Relaxed structures: amorphous SiO2/HfO2 with an oxide layer of 75% Ga and 25% Ac

Each slab has the added oxide between SiO2 below and HfO2 above. Learned potentials melted, quenched and relaxed it. DFT then relaxed only its middle, for up to 12 steps.

A slab (Ac2Ga6Hf24O108Si24), relaxed in r2SCAN:
164
Lattice="10.5 0 0 0 10.5 0 0 0 29" pbc="T T F"
O 8.038 7.598 5.288
O 9.515 9.741 5.311
O 1.297 8.131 5.374
O 1.598 0.231 5.538
O 1.614 5.299 5.491
O 8.597 4.931 5.674
O 2.584 2.646 5.788
O 6.602 9.758 5.767
Si 8.099 9.102 5.918
Si 0.568 9.525 5.871
O 4.185 0.449 6.249
Si 1.216 6.733 6.214
O 0.085 3.268 6.286
Si 1.607 3.85 6.296
Si 8.619 6.443 6.252
Si 2.69 1.112 6.371
Si 9.147 3.828 6.749
O 10.165 6.702 6.654
O 7.977 2.748 6.915
Si 5.559 10.349 6.907
O 2.138 6.81 7.55
O 8.351 9.051 7.53
O 0.426 9.484 7.498
O 7.773 6.522 7.625
O 6.371 1.012 7.654
O 2.039 4.202 7.814
O 2.243 1.185 7.94
O 9.152 0.88 8.115
Si 7.746 1.691 8.111
O 5.19 9.317 8.139
O 9.245 4.48 8.258
Si 9.56 9.828 8.285
Si 2.451 5.575 8.562
Si 8.066 5.465 8.805
O 4.051 5.562 8.808
O 6.657 4.666 8.885
Si 2.5 1.243 9.546
O 7.619 2.327 9.595
Si 5.045 9.794 9.685
O 3.878 0.388 9.813
Si 5.359 5.121 9.781
O 9.727 9.311 9.812
O 1.406 5.662 9.883
O 8.958 5.944 10.102
O 6.591 10.223 10.084
O 1.148 0.531 10.221
O 2.609 2.656 10.215
O 10.382 3.604 10.449
Si 10.407 5.23 10.534
O 5.979 6.493 10.528
Ga 8.876 2.72 10.815
O 4.643 8.674 10.788
O 4.944 4.106 10.91
Si 10.399 10.318 10.888
O 8.998 0.787 11.17
Si 7.44 0.137 11.377
Si 5.108 7.35 11.578
Ac 2.866 4.085 11.978
O 6.583 1.284 12.141
O 0.004 5.558 12.121
O 3.921 6.445 12.164
O 7.652 9.36 12.341
O 0.207 9.74 12.319
O 8.693 3.317 12.591
O 3.866 1.065 12.888
O 5.699 7.82 13.101
Si 5.431 1.144 13.331
O 1.841 7.244 13.432
Ga 9.552 4.843 13.499
Si 6.795 8.959 13.681
Ga 7.406 3.041 13.843
Si 0.194 10.112 13.903
O 5.663 2.599 14.025
O 2.319 2.789 14.121
O 5.893 10.266 14.071
O 1.686 0.177 14.209
Si 2.866 1.266 14.218
Hf 3.561 7.032 14.152
O 9.54 0.614 14.404
O 7.875 4.844 14.479
O 10.322 8.705 14.624
O 0.307 5.28 14.766
O 3.176 5.317 14.902
Ga 0.792 7.146 14.907
O 7.667 8.41 14.871
O 3.911 1.115 15.435
O 7.79 2.473 15.609
O 2.744 8.24 15.607
O 0.202 2.804 15.843
Hf 1.709 4.032 15.769
Ga 7.512 4.226 16.195
Hf 9.424 1.446 16.305
Hf 9.048 8.751 16.364
O 0.056 7.201 16.624
Hf 4.72 2.165 16.932
O 5.803 3.894 16.897
O 4.974 8.576 16.878
O 10.332 10.26 16.938
Si 3.361 8.735 17.019
O 7.827 10.346 17.015
O 2.985 3.056 17.13
O 1.47 4.884 17.649
O 7.701 7.75 17.614
O 2.893 10.174 17.619
O 8.012 4.626 17.86
O 2.782 7.599 18.107
Hf 6.385 9.407 18.07
O 5.31 0.662 18.152
O 9.671 2.268 18.357
Hf 0.9 6.681 18.431
O 10.145 8.265 18.94
O 4.592 2.928 19.024
Hf 6.083 4.307 18.973
Hf 2.832 3.968 19.098
O 4.542 5.588 19.187
Hf 3.629 0.147 19.437
Ac 10.392 0.139 19.378
Hf 9.04 3.837 19.38
O 9.888 5.721 19.416
Hf 8.455 7.332 19.439
O 4.717 8.966 19.547
Ga 3.824 7.244 19.666
O 7.314 2.861 19.808
O 7.477 9.131 19.844
O 2.046 2.248 19.852
O 2.143 5.847 19.938
O 7.253 5.733 19.962
O 2.042 9.537 19.997
O 3.415 0.544 21.542
O 8.665 0.543 21.546
O 3.412 4.044 21.544
O 8.665 4.043 21.548
O 3.415 7.544 21.541
O 8.666 7.542 21.547
O 0.886 0.543 21.735
O 6.137 0.544 21.739
O 0.885 4.044 21.739
O 6.135 4.042 21.738
O 0.886 7.544 21.738
O 6.139 7.542 21.738
Hf 2.001 2.295 22.026
Hf 7.252 2.294 22.031
Hf 2 5.795 22.025
Hf 7.251 5.792 22.029
Hf 2.002 9.294 22.023
Hf 7.253 9.293 22.028
Hf 4.665 0.542 23.128
Hf 9.918 0.542 23.13
Hf 4.664 4.041 23.129
Hf 9.915 4.043 23.132
Hf 4.665 7.542 23.125
Hf 9.916 7.543 23.131
O 3.369 2.295 23.5
O 8.621 2.295 23.506
O 3.369 5.798 23.499
O 8.619 5.795 23.505
O 3.37 9.296 23.498
O 8.621 9.296 23.504
O 0.563 2.292 23.552
O 5.812 2.292 23.555
O 0.562 5.794 23.553
O 5.81 5.791 23.551
O 0.563 9.293 23.551
O 5.812 9.292 23.551

A slab (Ac2Ga6Hf24O108Si24), relaxed in r2SCAN:
164
Lattice="10.5 0 0 0 10.5 0 0 0 29" pbc="T T F"
O 6.117 7.909 5.34
O 3.55 8.438 5.278
O 8.722 7.001 5.511
O 0.806 8.001 5.473
O 2.307 5.9 5.72
O 5.354 0.035 5.938
Si 2.321 7.546 5.901
O 6.654 5.325 5.981
Si 4.986 8.916 5.965
Si 7.18 6.887 6.071
O 6.625 2.439 6.342
Si 10.06 7.42 6.377
O 7.717 10.283 6.806
Si 6.469 0.862 6.862
O 0.992 3.598 6.914
Si 6.401 3.985 6.923
Si 1.484 5.181 6.968
O 0.138 6.085 7.138
O 9.618 8.591 7.429
O 4.889 4.062 7.493
O 2.421 7.739 7.515
O 7.299 7.582 7.556
O 4.834 8.659 7.571
Si 8.091 9.01 7.794
O 7.447 4.266 8.123
Si 1.266 2.675 8.248
O 2.571 5.163 8.194
O 0.709 1.144 8.361
O 2.889 2.609 8.44
Si 3.432 8.661 8.366
O 2.777 10.134 8.358
O 6.251 1.048 8.487
Si 3.678 4.028 8.56
O 7.782 9.537 9.284
Si 1.731 0.346 9.406
O 0.697 3.28 9.616
Si 7.674 4.819 9.604
O 8.346 6.287 9.625
Si 6.746 0.188 9.768
O 3.623 8.023 9.813
O 4.101 4.127 10.117
O 8.715 3.79 10.287
O 0.968 9.781 10.342
O 2.383 1.3 10.544
O 6.376 5.075 10.499
O 0.199 5.581 10.463
O 5.441 10.018 10.457
Si 10.286 4.016 10.658
O 9.832 8.041 10.712
Si 9.423 6.524 10.79
O 7.443 1.103 10.905
Si 4.975 4.897 11.241
Si 3.457 7.66 11.353
Si 0.577 8.708 11.461
O 4.145 6.243 11.623
O 1.897 7.783 11.784
Si 5.024 10.118 12.025
Si 2.668 1.533 12.136
O 10.37 3.704 12.246
O 4.182 0.934 12.324
O 8.947 6.019 12.272
O 4.181 8.756 12.341
Si 7.474 0.932 12.53
O 2.65 3.09 12.617
O 5.34 4.247 12.697
O 6.396 10.221 12.889
O 8.938 0.448 13.007
O 0.015 8.916 12.966
O 1.672 0.699 13.071
Si 9.836 4.988 13.21
O 7.077 2.23 13.306
Ga 3.866 3.796 13.794
O 0.627 5.677 13.81
Si 9.409 9.673 13.94
Ga 7.053 3.836 14.022
O 8.844 4.242 14.235
O 8.125 8.856 14.427
O 3.597 5.424 14.714
Ac 2.222 9.161 14.659
Ac 0.415 2.078 14.773
O 4.257 2.44 14.879
O 10.315 10.261 15.101
O 4.549 9.79 15.207
Ga 1.735 5.599 15.273
O 6.303 4.405 15.507
Hf 6.505 9.182 15.582
Ga 5.087 5.734 15.838
O 1.462 3.928 15.913
O 1.573 7.258 15.948
O 2.183 0.614 15.984
Hf 4.251 1.153 16.226
O 5.869 7.372 16.169
O 6.384 0.509 16.309
O 7.536 8.972 17.537
O 0.231 2.093 17.572
O 5.049 5.208 17.57
O 5.353 2.309 17.671
O 0.08 5.63 17.716
O 2.699 9.116 17.73
O 0.139 9.155 17.7
O 2.839 2.109 17.759
O 7.925 2.282 17.756
O 2.557 5.646 17.823
O 7.686 5.707 17.839
Hf 1.363 0.346 18.009
Hf 1.333 3.918 17.989
Hf 1.274 7.372 18.012
Ga 6.747 0.758 18.096
Hf 6.606 3.924 18.07
Ga 6.738 7.326 18.078
O 5.083 0.199 18.898
O 5.104 7.466 18.99
Hf 9.308 2.156 19.225
Hf 3.96 5.622 19.233
Hf 9.209 5.659 19.238
Hf 9.153 9.137 19.153
Hf 4.061 2.205 19.307
Hf 3.912 9.098 19.294
O 10.338 0.388 19.453
O 10.39 3.867 19.458
O 10.307 7.423 19.477
O 7.813 0.385 19.611
O 5.217 3.917 19.626
O 2.607 0.386 19.709
O 2.646 3.85 19.673
O 7.876 3.913 19.719
O 2.606 7.382 19.715
O 7.828 7.452 19.707
O 3.744 2.149 21.368
O 8.993 2.147 21.366
O 3.744 5.638 21.366
O 8.993 5.644 21.366
O 3.747 9.139 21.362
O 8.999 9.141 21.366
O 1.214 2.142 21.557
O 6.464 2.144 21.56
O 1.215 5.641 21.557
O 6.465 5.642 21.563
O 1.219 9.142 21.564
O 6.47 9.14 21.555
Hf 2.331 0.394 21.847
Hf 7.582 0.394 21.843
Hf 2.334 3.893 21.849
Hf 7.583 3.893 21.849
Hf 2.334 7.391 21.844
Hf 7.585 7.391 21.848
Hf 4.999 9.139 22.946
Hf 4.996 2.142 22.953
Hf 10.245 2.142 22.951
Hf 4.996 5.64 22.954
Hf 10.247 5.641 22.952
Hf 10.246 9.141 22.953
O 3.699 0.394 23.318
O 8.947 0.396 23.319
O 3.7 3.899 23.327
O 8.951 3.899 23.324
O 3.703 7.392 23.317
O 8.953 7.394 23.323
O 0.89 0.394 23.376
O 6.141 0.389 23.367
O 0.894 3.889 23.374
O 6.144 3.889 23.378
O 0.896 7.389 23.374
O 6.146 7.394 23.375

A slab (Ac2Ga6Hf24O108Si24), relaxed in r2SCAN:
164
Lattice="10.5 0 0 0 10.5 0 0 0 29" pbc="T T F"
O 10.174 3.996 5.307
O 0.719 6.55 5.374
O 10.313 9.225 5.467
O 7.575 3.194 5.608
O 9.475 1.37 5.698
O 2.319 4.42 5.685
O 6.128 1.006 5.784
Si 0.816 5 5.939
Si 9.132 2.937 6.015
O 4.923 3.544 5.959
Si 0.765 8.012 6.078
O 2.261 8.677 6.138
O 4.152 6.164 6.227
Si 6.217 2.586 6.286
Si 10.264 0.127 6.351
O 5.412 8.695 6.361
O 3.888 0.28 6.538
Si 3.755 4.588 6.458
O 1.303 0.606 6.567
Si 5.433 10.312 6.679
Si 2.505 10.096 6.94
Si 4.936 7.294 7.104
O 0.504 5.069 7.537
O 9.269 3.171 7.619
O 6.242 6.45 7.551
O 0.287 7.834 7.622
O 9.679 10.195 7.814
O 6.409 2.52 7.911
O 3.454 4.271 8.021
O 8.171 8.088 7.972
O 6.099 10.469 8.162
Si 9.75 4.507 8.404
O 4.032 7.667 8.408
Si 9.619 8.668 8.372
O 8.523 5.543 8.53
Si 7.463 6.754 8.544
O 2.544 9.824 8.532
Si 6.594 1.3 8.972
Si 3.067 8.536 9.347
O 8.12 1.445 9.556
Si 3.181 4.256 9.621
O 9.818 3.638 9.856
O 1.83 7.638 9.867
O 9.727 8.82 9.966
O 1.672 4.533 10.088
O 6.948 7.029 10.059
O 3.541 2.761 10.167
O 5.76 1.441 10.294
Si 9.33 2.153 10.375
O 4.068 5.401 10.391
O 10.423 0.917 10.556
O 3.878 9.073 10.603
Si 10.155 9.897 11.116
Si 4.552 2.016 11.162
Si 1.463 7.639 11.461
Si 6.609 7.519 11.568
O 6.163 9.116 11.604
Ga 1.276 4.798 11.831
O 0.949 9.162 11.799
O 4.07 0.691 11.931
Si 3.904 6.039 11.888
O 0.467 6.447 11.91
Si 4.614 9.652 11.905
O 8.934 2.49 11.952
O 2.9 7.306 12.144
O 5.371 6.633 12.192
O 8.976 9.916 12.229
O 5.074 3.056 12.254
O 7.802 7.246 12.613
O 3.029 4.939 12.775
O 0.721 3.495 13.02
Si 9.768 2.838 13.324
Ga 8.118 0.552 13.423
O 4.398 9.247 13.451
O 6.86 1.775 13.747
Si 5.778 2.975 13.72
Ga 8.856 8.238 13.783
O 6.18 4.518 13.926
O 9.828 1.326 14.059
O 8.949 3.742 14.354
O 7.552 9.559 14.357
O 10.422 8.896 14.579
Ga 5.796 9.022 14.553
Ga 7.082 5.924 14.701
O 4.603 2.495 14.821
Ga 0.529 0.107 14.979
O 8.706 6.811 15.037
O 2.139 1.03 15.14
Ac 2.613 4.027 15.064
O 5.925 7.309 15.267
Hf 3.917 0.885 16.105
O 5.099 9.792 16.122
Hf 8.808 3.742 16.335
O 7.101 4.871 16.278
O 0.537 4.091 16.359
O 10.425 10.373 16.727
O 4.031 4.956 16.974
Ac 9.908 7.822 16.991
O 7.336 2.601 17.217
Hf 5.692 7.862 17.279
O 4.54 2.323 17.474
O 7.687 8.616 17.526
Hf 5.819 4.007 17.599
O 3.673 7.728 17.595
O 9.204 5.325 17.743
O 2.808 0.479 17.771
O 9.716 2.424 17.792
Hf 0.613 0.601 18.378
Hf 0.419 4.136 18.391
O 6.136 6.152 18.401
O 1.562 5.733 18.562
Hf 3.484 5.88 18.772
O 1.556 2.492 18.887
O 1.287 9.295 18.943
O 5.584 8.957 18.957
Hf 3.478 2.134 19.208
Hf 8.151 2.211 19.186
Hf 3.28 9.167 19.194
O 6.95 0.713 19.321
O 6.887 3.871 19.35
Hf 7.972 5.656 19.39
Hf 7.443 9.352 19.418
O 4.151 4.039 19.588
O 9.553 0.52 19.704
O 8.805 7.489 19.662
O 4.097 0.416 19.914
O 9.446 4.048 19.864
O 3.866 7.409 19.979
O 2.901 2.231 21.465
O 8.152 2.233 21.47
O 2.893 5.716 21.468
O 8.143 5.717 21.47
O 2.9 9.22 21.467
O 8.152 9.22 21.468
O 0.175 2.222 21.66
O 5.426 2.226 21.662
O 0.169 5.719 21.664
O 5.418 5.725 21.669
O 0.176 9.217 21.656
O 5.422 9.222 21.663
Hf 9.562 0.469 21.95
Hf 4.311 0.475 21.951
Hf 4.305 3.973 21.955
Hf 9.552 3.969 21.955
Hf 4.305 7.472 21.955
Hf 9.557 7.468 21.952
Hf 1.643 2.222 23.047
Hf 1.642 9.217 23.047
Hf 6.892 9.222 23.049
Hf 6.894 2.225 23.052
Hf 1.638 5.717 23.052
Hf 6.889 5.722 23.055
O 2.933 0.474 23.416
O 8.185 0.474 23.416
O 2.929 3.971 23.426
O 8.179 3.973 23.431
O 2.93 7.47 23.422
O 8.182 7.47 23.421
O 0.494 0.467 23.475
O 5.745 0.473 23.478
O 0.488 3.969 23.481
O 5.738 3.973 23.484
O 0.491 7.47 23.48
O 5.741 7.477 23.485

A slab (Ac2Ga6Hf24O108Si24), relaxed in r2SCAN:
164
Lattice="10.5 0 0 0 10.5 0 0 0 29" pbc="T T F"
O 3.506 0.895 5.252
O 6.03 0.002 5.379
O 0.724 1.404 5.402
O 8.492 1.073 5.48
O 3.828 8.836 5.691
Si 4.524 10.298 5.915
Si 2.151 1.126 6.135
Si 7.138 0.727 6.325
Si 9.848 1.529 6.26
O 7.426 4.479 6.309
O 1.508 7.546 6.253
O 4.62 3.964 6.364
O 1.972 4.996 6.461
O 9.909 5.659 6.543
O 9.697 3.078 6.666
Si 2.565 8.672 6.735
O 6.497 2.115 6.896
Si 0.924 6.165 6.927
O 1.912 10.171 6.857
O 2.488 2.455 7.031
Si 6.124 3.7 6.967
Si 3.104 3.962 7.032
Si 8.919 4.444 7.014
O 7.571 10.186 7.509
O 4.598 0.019 7.553
O 9.974 0.565 7.573
O 3.237 8.404 8.21
Si 8.942 10.105 8.391
O 6.092 4.233 8.511
O 3.309 4.565 8.497
O 0.801 6.593 8.496
O 8.658 4.427 8.633
O 9.435 8.549 8.625
Si 4.135 9.627 8.838
Si 10.47 7.591 9.445
Si 7.324 4.281 9.549
O 3.171 0.15 9.699
O 5.348 9.165 9.806
O 8.962 0.215 9.892
Si 3.023 4.264 10.079
O 2.482 2.733 10.222
O 1.248 8.153 10.348
O 7.442 2.908 10.381
O 6.924 5.446 10.593
O 1.988 5.368 10.676
O 10.067 6.544 10.669
Si 2.497 1.177 10.774
O 4.43 4.482 10.865
O 0.909 0.725 11.044
Si 9.829 0.438 11.249
Si 1.169 6.679 11.161
O 4.988 7.069 11.295
Si 5.658 8.547 11.278
Si 5.513 5.548 11.414
O 7.244 8.468 11.604
Si 7.624 2.28 11.849
O 9.208 1.803 11.941
O 6.557 1.121 12.096
O 3.315 1.16 12.147
O 9.379 9.813 12.319
O 4.982 9.4 12.498
O 1.559 6.923 12.681
Ga 4.92 1.053 12.905
Si 8.28 8.718 12.852
O 5.766 5.227 12.971
O 7.623 3.376 13.053
O 9.119 7.409 13.195
O 2.092 3.362 13.684
Si 6.374 4.05 13.907
O 5.301 2.778 14.034
Si 1.766 7.839 13.989
Ac 10.377 2.701 14.235
O 7.381 9.121 14.206
O 1.184 9.293 14.162
Ga 5.432 9.092 14.258
O 3.349 7.919 14.441
Ga 9.671 6.531 14.621
O 4.854 0.313 14.715
O 9.451 4.763 14.748
Si 2.708 3.812 15.073
O 0.998 6.85 15.135
O 3.707 5.08 15.157
O 6.766 4.628 15.316
Ga 5.065 1.942 15.702
Ga 4.098 6.75 15.682
O 5.593 7.868 15.672
O 3.292 2.48 15.972
O 1.357 4.032 16.022
O 8.576 6.854 16.081
O 0.533 1.208 16.233
O 8.667 2.73 16.392
Ga 8.345 4.671 16.355
Ac 2.054 9.775 16.398
Hf 7.421 8.295 16.54
O 6.086 2.145 17.108
Hf 1.304 6.015 17.091
O 3.126 7.297 17.201
O 8.076 10.039 17.283
Hf 9.422 1.355 17.444
O 10.039 5.16 17.502
O 0.439 8.169 17.533
Hf 1.956 2.674 17.747
O 2.783 4.723 17.792
O 7.221 4.75 17.948
O 4.042 9.712 18.02
O 2.054 0.782 18.434
O 0.042 2.733 18.445
O 6.979 7.815 18.397
O 3.735 2.551 18.846
Hf 6.81 2.716 18.826
O 8.218 1.282 19.118
Hf 3.792 7.989 19.087
O 1.207 6.24 19.177
Hf 7.203 9.962 19.348
Hf 10.333 4.593 19.445
O 4.842 6.285 19.353
Hf 0.06 7.922 19.421
Hf 3.815 0.591 19.493
O 5.769 1.049 19.544
Hf 3.689 4.52 19.518
Hf 7.135 5.895 19.525
O 9.082 6.439 19.672
O 2.032 8.691 19.927
O 1.783 3.793 20.006
O 5.61 3.917 19.987
O 8.523 3.874 19.976
O 5.285 9.056 20.036
O 8.916 9.106 19.977
O 0.107 5.101 21.609
O 3.593 5.101 21.61
O 7.097 5.1 21.605
O 3.601 10.35 21.617
O 0.106 10.352 21.613
O 7.105 10.351 21.619
O 0.107 2.574 21.812
O 3.604 2.574 21.81
O 7.109 2.575 21.807
O 0.101 7.826 21.805
O 3.6 7.825 21.811
O 7.102 7.825 21.802
Hf 1.855 3.692 22.098
Hf 5.354 3.69 22.091
Hf 8.858 3.689 22.094
Hf 1.85 8.942 22.098
Hf 5.352 8.942 22.101
Hf 8.853 8.942 22.097
Hf 0.107 1.103 23.201
Hf 3.606 1.105 23.201
Hf 7.107 1.107 23.201
Hf 0.1 6.356 23.195
Hf 3.598 6.353 23.195
Hf 7.099 6.355 23.19
O 1.857 2.254 23.628
O 5.358 2.254 23.62
O 8.856 2.255 23.628
O 1.851 5.062 23.571
O 5.348 5.061 23.56
O 8.851 5.064 23.561
O 1.847 7.505 23.624
O 5.352 7.502 23.623
O 8.848 7.504 23.622
O 1.853 10.311 23.573
O 5.355 10.312 23.574
O 8.86 10.312 23.571

A slab (Ac2Ga6Hf24O108Si24), relaxed in r2SCAN:
164
Lattice="10.5 0 0 0 10.5 0 0 0 29" pbc="T T F"
O 4.682 3.587 5.296
O 3.889 1.062 5.38
O 7.399 4.626 5.408
O 5.248 6.187 5.373
O 4.439 8.883 5.47
O 2.062 2.992 5.733
O 0.279 1.008 5.813
Si 5.783 4.693 5.791
Si 3.622 2.554 6.019
O 9.86 3.636 5.984
O 9.553 6.292 6.142
O 8.658 9.953 6.069
Si 5.192 7.603 6.168
Si 4.602 10.347 6.177
O 6.201 0.14 6.345
Si 0.587 2.57 6.305
Si 8.778 4.847 6.308
O 6.732 8.081 6.445
O 0.325 8.695 6.58
Si 10.162 10.208 6.61
Si 7.301 9.563 6.848
Si 10.303 7.266 7.233
O 5.727 4.439 7.384
O 4.367 7.405 7.538
O 3.867 2.398 7.639
O 4.069 10.345 7.723
O 1.017 6.368 7.849
O 0.714 2.523 7.92
O 8.222 4.952 7.855
O 10.142 0.188 8.164
Si 6.739 4.906 8.541
O 9.318 7.638 8.478
O 7.586 9.566 8.45
Si 4.22 1.172 8.665
Si 10.347 1.604 8.931
Si 4.479 6.776 9.012
O 8.874 2.279 9.112
O 3.272 5.671 9.112
O 6.016 6.228 9.146
Si 1.677 5.935 9.223
O 5.643 0.985 9.476
Si 8.575 8.745 9.452
O 6.811 3.834 9.723
O 3.062 1.336 9.773
O 0.88 4.712 9.914
O 1.394 7.265 10.104
Si 8.064 3.007 10.308
O 4.296 7.736 10.297
O 0.482 1.562 10.423
O 9.211 9.949 10.413
O 8.223 7.904 10.863
Si 6.091 0.964 11.076
O 9.042 4.055 11.071
O 3.057 9.768 11.242
Si 3.281 0.863 11.299
O 7.37 1.919 11.286
Si 0.062 4.541 11.316
Si 3.639 8.329 11.639
Si 1.007 7.271 11.656
O 4.705 1.456 11.771
Si 9.095 9.016 11.782
O 6.412 10.06 11.864
Si 0.718 1.859 12.012
O 0.154 8.544 12
O 0.197 5.951 12.115
O 0.799 3.456 12.218
O 2.49 7.356 12.347
O 2.249 1.403 12.4
O 4.59 8.537 12.892
O 10.266 1.165 13.043
Si 5.817 9.533 13.345
O 8.781 9.486 13.274
O 5.255 0.387 14.119
Ga 10.277 10.174 14.119
O 6.556 8.569 14.377
O 1.407 9.372 14.354
O 7.97 2.167 14.728
O 5.23 3.376 15.011
O 10.258 3.704 15.141
Ac 2.358 7.303 15.161
Ac 2.793 0.535 15.269
Hf 6.272 1.716 15.358
Ga 9.507 2.185 15.648
Ga 9.323 5.088 15.748
O 0.115 0.689 15.759
Ga 5.729 4.889 15.805
O 7.498 5.53 15.92
O 4.024 9.105 15.864
O 4.242 5.967 16.028
O 0.25 6.231 16.005
Ga 5.876 8.905 16.059
O 6.982 10.456 16.241
O 6.143 2.205 17.413
O 9.126 1.947 17.549
O 6.209 7.702 17.463
O 1.813 9.632 17.584
O 2.485 1.576 17.706
O 9.214 4.646 17.734
O 2.179 7.044 17.678
O 2.171 4.526 17.839
O 5.704 4.845 17.816
O 9.18 7.136 17.879
O 9.177 9.906 17.928
Hf 0.391 0.511 17.989
Hf 7.462 0.625 18.114
Hf 3.794 5.799 18.051
Hf 0.441 5.955 18.08
Hf 7.503 6.064 18.093
O 5.477 10.266 18.201
Ga 3.907 0.664 18.551
Hf 5.837 3.296 19.241
Hf 2.148 8.508 19.233
O 0.478 2.102 19.311
Hf 2.256 3.172 19.302
Hf 9.231 3.271 19.269
O 4.043 7.385 19.297
Hf 5.704 8.569 19.336
Hf 9.178 8.496 19.371
O 4.132 2.185 19.533
O 7.498 2.121 19.585
O 0.478 7.362 19.567
O 3.946 4.625 19.748
O 7.489 4.661 19.698
O 7.364 7.353 19.666
O 0.403 4.603 19.751
O 0.463 9.897 19.767
O 3.688 9.854 19.824
O 7.446 9.864 19.776
O 2.181 3.469 21.436
O 5.68 3.468 21.436
O 9.175 3.47 21.439
O 2.191 8.719 21.432
O 5.692 8.718 21.437
O 9.186 8.72 21.433
O 2.183 0.748 21.626
O 5.685 0.747 21.633
O 9.184 0.751 21.63
O 2.185 5.997 21.63
O 5.687 5.998 21.632
O 9.186 5.998 21.631
Hf 0.434 4.884 21.919
Hf 3.935 4.884 21.917
Hf 7.434 4.883 21.92
Hf 0.434 10.135 21.912
Hf 3.934 10.134 21.916
Hf 7.435 10.134 21.919
Hf 2.181 2.22 23.019
Hf 5.681 2.222 23.021
Hf 9.181 2.22 23.023
Hf 2.188 7.472 23.018
Hf 5.689 7.471 23.023
Hf 9.188 7.471 23.02
O 0.433 1.073 23.443
O 3.929 1.076 23.442
O 7.433 1.073 23.447
O 0.426 3.516 23.393
O 3.93 3.519 23.393
O 7.424 3.516 23.396
O 0.438 6.325 23.446
O 3.936 6.328 23.442
O 7.438 6.324 23.447
O 0.437 8.767 23.385
O 3.939 8.77 23.393
O 7.44 8.767 23.395

A slab (Ac2Ga6Hf24O108Si24), relaxed in r2SCAN:
164
Lattice="10.5 0 0 0 10.5 0 0 0 29" pbc="T T F"
O 6.951 3.549 5.282
O 6.337 0.711 5.351
O 8.089 6.135 5.607
O 4.456 2.57 5.652
O 9.718 8.455 5.664
Si 6.037 2.273 5.793
O 7.079 8.586 5.834
O 1.895 8.942 5.816
O 0.237 0.528 5.959
Si 8.378 7.651 6.199
O 2.039 2.406 6.289
Si 7.242 4.876 6.254
O 3.613 6.975 6.343
Si 0.393 9.435 6.258
O 4.548 9.423 6.323
Si 6.135 9.835 6.273
O 5.799 5.492 6.648
Si 3.227 8.515 6.671
O 9.952 2.892 6.78
Si 0.662 1.818 6.865
Si 3.451 2.865 6.908
O 3.433 4.455 7.19
Si 4.321 5.8 7.214
O 6.229 2.314 7.391
O 8.01 4.345 7.599
O 8.595 7.397 7.787
O 6.647 10.227 7.77
O 0.296 9.447 7.871
Si 8.977 3.139 8.062
O 2.76 8.645 8.245
O 3.767 2.085 8.325
Si 6.831 1.205 8.391
O 0.946 1.65 8.476
O 8.358 1.677 8.493
O 4.397 6.359 8.71
Si 1.286 8.733 8.932
O 0.512 7.299 9.109
Si 9.38 7.458 9.213
O 9.83 3.481 9.381
O 5.949 1.279 9.717
Si 4.348 1.601 9.776
Si 0.283 2.239 9.837
O 9.069 8.934 9.999
Si 4.803 6.983 10.147
O 6.285 7.581 10.116
O 3.587 0.281 10.314
O 8.8 6.405 10.274
O 1.103 9.5 10.354
O 9.969 1.034 10.549
O 3.78 8.159 10.592
Si 10.095 9.956 10.799
O 1.342 2.888 10.851
O 4.326 2.721 10.952
Ga 7.608 7.293 11.249
O 4.783 5.87 11.355
Si 3.919 9.577 11.376
O 2.278 5.221 11.619
Si 1.128 4.113 11.903
O 5.461 9.8 11.912
O 10.188 4.809 12.037
Si 4.995 2.84 12.419
Si 3.638 5.495 12.44
O 9.715 9.783 12.36
O 6.532 3.329 12.464
O 3.072 9.515 12.726
O 7.719 8.073 12.894
O 4.069 4.027 13.11
O 4.942 1.464 13.308
Si 8.481 9.507 13.341
O 1.22 3.554 13.44
Si 5.704 10.491 13.373
O 7.346 0.157 13.45
O 7.731 5.416 13.56
O 3.451 6.572 13.62
Si 7.17 3.899 13.861
Hf 9.93 4.601 14.02
O 8.55 3.156 14.313
Hf 3.348 8.426 14.414
O 5.21 9.543 14.6
O 9.824 6.56 14.702
O 1.528 8.768 14.831
O 9.001 9.056 14.793
Hf 7.788 7.049 14.898
O 6.023 3.897 15.007
Ac 2.752 3.376 15.394
O 5.862 6.811 15.485
Ga 0.036 8.153 15.473
O 0.467 4.433 15.795
O 8.047 5.384 16.298
O 3.437 1.423 16.388
O 3.701 8.29 16.465
Hf 5.935 5.032 16.673
O 7.702 8.018 16.702
O 3.984 4.783 16.945
Hf 5.673 8.431 16.98
Hf 9.812 5.42 17.158
O 10.357 7.526 17.17
Ac 8.529 1.746 17.769
O 6.557 3.453 17.844
O 6.705 10.124 17.766
O 5.836 6.704 18.14
O 1.892 10.076 18.075
O 9.53 10.073 18.106
O 2.19 3.147 18.209
Ga 2.849 8.425 18.2
Hf 3.024 1.285 18.256
O 9.949 3.805 18.295
O 2.219 6.609 18.279
Hf 8.679 8.325 18.502
Ga 2.989 4.895 18.575
O 4.547 9.065 18.771
O 9.387 6.327 18.986
O 4.722 1.47 19.28
O 10.094 1.593 19.569
Ga 0.705 3.119 19.631
Hf 5.956 10.244 19.595
Hf 0.512 10.277 19.616
Hf 5.867 3.177 19.674
O 4.494 4.784 19.703
Hf 0.706 6.843 19.713
Ga 5.847 6.173 19.88
O 7.165 1.485 19.992
O 1.595 4.868 20.048
O 7.189 8.544 19.996
O 10.029 8.517 20.026
O 1.994 1.323 20.122
O 2.03 8.44 20.069
O 7.094 4.842 20.158
O 0.75 3.165 21.731
O 5.999 3.165 21.738
O 0.75 6.666 21.733
O 5.999 6.665 21.739
O 0.751 10.165 21.733
O 6 10.164 21.738
O 3.277 3.16 21.933
O 8.525 3.16 21.934
O 3.277 6.66 21.932
O 8.526 6.661 21.933
O 3.279 10.161 21.93
O 8.528 10.159 21.934
Hf 2.165 1.41 22.217
Hf 7.415 1.409 22.223
Hf 2.165 4.91 22.216
Hf 7.413 4.911 22.222
Hf 2.165 8.41 22.216
Hf 7.414 8.41 22.222
Hf 4.75 3.159 23.323
Hf 10.002 3.16 23.317
Hf 4.749 6.66 23.322
Hf 10.001 6.66 23.318
Hf 4.75 10.159 23.321
Hf 10.002 10.158 23.32
O 0.797 1.414 23.69
O 3.605 1.41 23.745
O 6.046 1.412 23.695
O 8.857 1.41 23.745
O 0.797 4.912 23.689
O 3.605 4.911 23.744
O 6.046 4.912 23.696
O 8.857 4.911 23.744
O 0.798 8.413 23.691
O 3.604 8.41 23.743
O 6.045 8.413 23.696
O 8.857 8.409 23.747
